Relaxed structures: Fm-3m Fe3Si(100) on P4mm PbTiO3(100)

1 cell of Fe3Si(100) on 1 of PbTiO3(100), with [01-1] along [010]; the film is strained by +4.2% and −1.8% in the plane and −1.3% along its normal. The learned potential PET-MAD placed the film on the substrate, for up to three pairs of terminations. DFT then relaxed up to 6 Å on each side of the interface, with the rest of the substrate held and the rest of the film rigid, and the same atoms of each slab alone.

The interface (15 Fe, 15 O, 5 Pb, 5 Si and 5 Ti atoms), relaxed in r2SCAN+rVV10:
45
Lattice="3.8953 0 0 0 4.1329 0 0 0 46.08" pbc="T T F"
O 1.945 2.581 7.137
Pb 0.01 3.959 7.149
O 1.941 0.439 8.998
Ti 1.952 2.214 8.985
O 3.893 2.579 9.017
O 1.944 2.558 10.989
Pb 0.008 4.118 11.013
O 1.948 0.443 12.923
Ti 1.948 2.231 12.923
O 0 2.542 12.923
Pb 0 0.016 14.87
O 1.948 2.542 14.87
O 1.948 0.443 16.818
Ti 1.948 2.231 16.818
O 0 2.542 16.818
Pb 0 0.016 18.766
O 1.948 2.542 18.766
O 1.947 0.446 20.729
Ti 1.948 2.234 20.718
O 0.001 2.55 20.708
Pb 3.894 0.051 22.645
O 1.948 2.518 22.642
O 1.946 0.357 24.615
Ti 1.947 2.324 24.608
O 0 2.429 24.6
Fe 1.956 0.272 26.51
Fe 3.887 2.567 26.512
Si 0.003 0.435 28.034
Fe 1.944 2.392 27.956
Fe 1.949 0.345 29.34
Fe 3.894 2.45 29.368
Fe 0 0.372 30.75
Si 1.947 2.422 30.755
Fe 1.947 0.368 32.143
Fe 0 2.435 32.143
Si 0 0.368 33.526
Fe 1.947 2.435 33.526
Fe 1.947 0.368 34.91
Fe 0 2.435 34.91
Fe 0 0.368 36.293
Si 1.947 2.435 36.293
Fe 1.947 0.368 37.676
Fe 0 2.435 37.676
Si 0 0.368 39.06
Fe 1.947 2.435 39.06

The strained slab of Fm-3m Fe3Si(100) alone (15 Fe and 5 Si atoms), relaxed in r2SCAN+rVV10:
20
Lattice="3.8953 0 0 0 4.1329 0 0 0 25.6" pbc="T T F"
Fe 1.936 0.299 6.507
Fe 0.016 2.42 6.498
Si 3.892 0.337 8.009
Fe 1.953 2.387 7.974
Fe 1.949 0.323 9.346
Fe 0.004 2.393 9.365
Fe 0.002 0.325 10.733
Si 1.951 2.39 10.734
Fe 1.95 0.326 12.108
Fe 0.002 2.392 12.108
Si 0.002 0.326 13.492
Fe 1.95 2.392 13.492
Fe 1.95 0.326 14.875
Fe 0.002 2.392 14.875
Fe 0.002 0.326 16.258
Si 1.95 2.392 16.258
Fe 1.95 0.326 17.642
Fe 0.002 2.392 17.642
Si 0.002 0.326 19.025
Fe 1.95 2.392 19.025

The interface (15 Fe, 15 O, 5 Pb, 5 Si and 5 Ti atoms), relaxed in r2SCAN+rVV10:
45
Lattice="3.8953 0 0 0 4.1329 0 0 0 46.08" pbc="T T F"
O 1.945 2.581 7.134
Pb 0.01 3.959 7.145
O 1.941 0.439 8.994
Ti 1.952 2.214 8.981
O 3.893 2.579 9.013
O 1.944 2.558 10.985
Pb 0.008 4.118 11.009
O 1.948 0.443 12.919
Ti 1.948 2.231 12.919
O 0 2.542 12.919
Pb 0 0.016 14.867
O 1.948 2.542 14.867
O 1.948 0.443 16.815
Ti 1.948 2.231 16.815
O 0 2.542 16.815
Pb 0 0.016 18.762
O 1.948 2.542 18.762
O 1.946 0.458 20.741
Ti 1.947 2.241 20.721
O 3.894 2.567 20.717
Pb 3.894 0.011 22.646
O 1.946 2.553 22.657
Ti 1.947 2.332 24.635
O 3.894 2.401 24.554
O 1.947 0.319 24.78
Si 1.947 0.296 26.544
Fe 3.895 2.381 26.518
Fe 3.895 0.311 27.834
Fe 1.947 2.369 27.776
Si 3.895 2.376 29.229
Fe 1.947 0.307 29.262
Fe 3.895 0.308 30.634
Fe 1.947 2.375 30.583
Si 1.947 0.309 31.999
Fe 3.895 2.375 31.999
Fe 3.895 0.309 33.383
Fe 1.947 2.375 33.383
Fe 1.947 0.309 34.766
Si 3.895 2.375 34.766
Fe 3.895 0.309 36.149
Fe 1.947 2.375 36.149
Si 1.947 0.309 37.533
Fe 3.895 2.375 37.533
Fe 3.895 0.309 38.916
Fe 1.947 2.375 38.916

The strained slab of Fm-3m Fe3Si(100) alone (15 Fe and 5 Si atoms), relaxed in r2SCAN+rVV10:
20
Lattice="3.8953 0 0 0 4.1329 0 0 0 25.6" pbc="T T F"
Fe 3.894 2.377 6.612
Si 1.947 0.31 6.696
Fe 3.894 0.31 7.9
Fe 1.947 2.377 7.941
Si 3.894 2.377 9.341
Fe 1.947 0.31 9.354
Fe 3.894 0.31 10.746
Fe 1.947 2.377 10.703
Si 1.947 0.31 12.108
Fe 3.894 2.377 12.108
Fe 3.894 0.31 13.492
Fe 1.947 2.377 13.492
Fe 1.947 0.31 14.875
Si 3.894 2.377 14.875
Fe 3.894 0.31 16.258
Fe 1.947 2.377 16.258
Si 1.947 0.31 17.642
Fe 3.894 2.377 17.642
Fe 3.894 0.31 19.025
Fe 1.947 2.377 19.025
